Relaxed structures from a DFT study of N on O's site next to interstitial H in SiO2 (P3221)

They can include metastable forms, forms that only their symmetry keeps from distorting, and reference structures, such as a clean host or a free molecule. Many lattices were held, and may come from another functional. Learned potentials proposed many of the starting structures, and made any amorphous part.

A supercell with the defect (1 H, 1 N, 95 O and 48 Si atoms, charge +1, net moment 1 μB), relaxed in HSE06:
145
Lattice="-12.2981 4.2602 0 -2.4596 -12.7805 0 7.3788 4.2602 10.8321" pbc="T T T"
Si -13.46 -6.266 0.01
Si -3.589 -6.262 0.023
Si -10.99 -2 0.013
Si -1.154 -1.998 0.019
O -4.606 -10.254 0.606
O -12.003 -6.008 0.644
O -7.072 -6.02 0.627
O -9.524 -1.763 0.633
O -4.614 -1.79 0.597
O -7.071 2.488 0.618
O -2.137 -6.054 0.675
O -11.996 2.507 0.663
O -4.603 1.798 1.147
O -2.162 -11.028 1.174
O -4.618 -6.759 1.158
O -9.537 -6.746 1.152
O -11.974 -2.501 1.191
O -7.073 -2.507 1.165
O -2.154 -2.485 1.191
O -9.527 1.762 1.155
Si -3.626 -10.757 1.783
Si -10.99 -6.503 1.795
Si -6.075 -6.516 1.798
Si -1.13 -6.529 1.838
Si -8.53 -2.258 1.803
Si -3.633 -2.259 1.784
Si -10.977 1.999 1.801
Si -6.065 2.01 1.786
O -11.507 -7.895 2.425
O -6.602 -7.895 2.435
O -11.487 0.617 2.45
O -6.561 0.617 2.426
O -1.723 0.655 2.428
O -1.642 -7.9 2.506
O -9.059 -3.631 2.453
O -4.137 -3.627 2.461
O -3.558 -9.64 2.943
O -3.616 -1.108 2.919
O -10.923 -5.401 2.969
O -6.009 -5.395 2.955
O -1.071 -5.386 2.984
O 1.396 -1.16 2.987
O -8.454 -1.129 2.952
O -6.015 3.126 2.952
Si -2.701 0.047 3.547
Si -7.544 -8.506 3.593
Si -2.627 -8.518 3.622
Si -9.988 -4.258 3.612
Si -5.08 -4.257 3.61
Si -0.096 -4.279 3.611
Si -7.501 0.002 3.582
Si -9.961 4.263 3.585
O -8.485 -7.367 4.228
O -8.427 1.162 4.214
O -3.615 1.175 4.225
O -3.566 -7.38 4.258
O -10.933 -3.127 4.262
O -6.017 -3.122 4.26
O -0.979 -3.102 4.302
O 1.38 1.111 4.26
O -1.778 -0.611 4.719
O -1.734 -9.171 4.801
O -9.057 -4.872 4.775
O -4.141 -4.876 4.769
O 0.825 -4.882 4.779
O -6.59 -0.615 4.761
O -9.04 3.655 4.766
O -4.16 3.668 4.772
Si -8.55 -6.264 5.404
Si -3.636 -6.26 5.417
Si 1.312 -6.277 5.427
Si -6.085 -1.997 5.412
Si -1.302 -1.98 5.369
Si 1.28 2.238 5.413
Si -8.516 2.263 5.375
Si -3.654 2.281 5.402
O -2.184 2.481 6.033
O -7.101 -6.04 6.064
O -2.174 -6.023 6.051
O -9.536 -1.778 6.075
O -4.622 -1.754 6.051
H 0.356 -0.451 6.147
O -7.12 2.496 6.114
O 2.705 2.491 6.102
N 0.215 -1.474 6.2
O 2.684 -2.525 6.461
O 0.248 1.627 6.517
O -7.112 6.007 6.545
O -4.636 -6.753 6.581
O 0.289 -6.748 6.58
O -7.071 -2.481 6.59
O -2.19 -2.493 6.587
O -4.641 1.777 6.572
Si -6.094 -6.524 7.225
Si -1.174 -6.528 7.21
Si -8.527 -2.259 7.237
Si -3.666 -2.256 7.243
Si -6.081 2.003 7.25
Si -1.19 1.977 7.194
Si 3.756 2 7.226
Si 1.374 -2.292 7.32
O 0.696 -3.641 7.803
O -1.705 0.593 7.841
O -1.68 -7.913 7.85
O -9.03 -3.64 7.888
O -4.161 -3.645 7.865
O -6.58 0.613 7.887
O 3.243 0.613 7.877
O -4.14 4.875 7.881
O -1.065 3.095 8.339
O -6.032 -5.401 8.383
O -1.125 -5.41 8.377
O 3.821 -5.379 8.381
O -3.569 -1.145 8.4
O -6.009 3.12 8.407
O 3.85 3.115 8.383
O 1.477 -1.207 8.48
Si 2.321 -8.524 9.035
Si -5.089 -4.273 9.031
Si -0.192 -4.277 9.02
Si -7.528 0.002 9.04
Si -2.628 -0.001 9.034
Si -0.153 4.244 9.008
Si -5.07 4.261 9.047
Si 2.371 0.009 9.086
O 1.374 -7.385 9.665
O -6.007 -3.126 9.685
O -1.093 -3.115 9.662
O 3.84 -3.092 9.662
O -3.549 1.145 9.677
O 1.361 1.106 9.674
O -6.005 5.4 9.696
O -1.093 5.373 9.662
O 0.799 -4.875 10.134
O -4.134 -4.9 10.168
O -6.616 -0.626 10.208
O -1.666 -0.618 10.169
O 3.314 -0.586 10.24
O -4.137 3.639 10.207
O 0.777 3.614 10.164
O 5.701 3.639 10.206
Si 1.314 -6.249 10.806
Si -1.152 -1.995 10.827
Si 1.293 2.244 10.823
Si -1.15 6.503 10.813
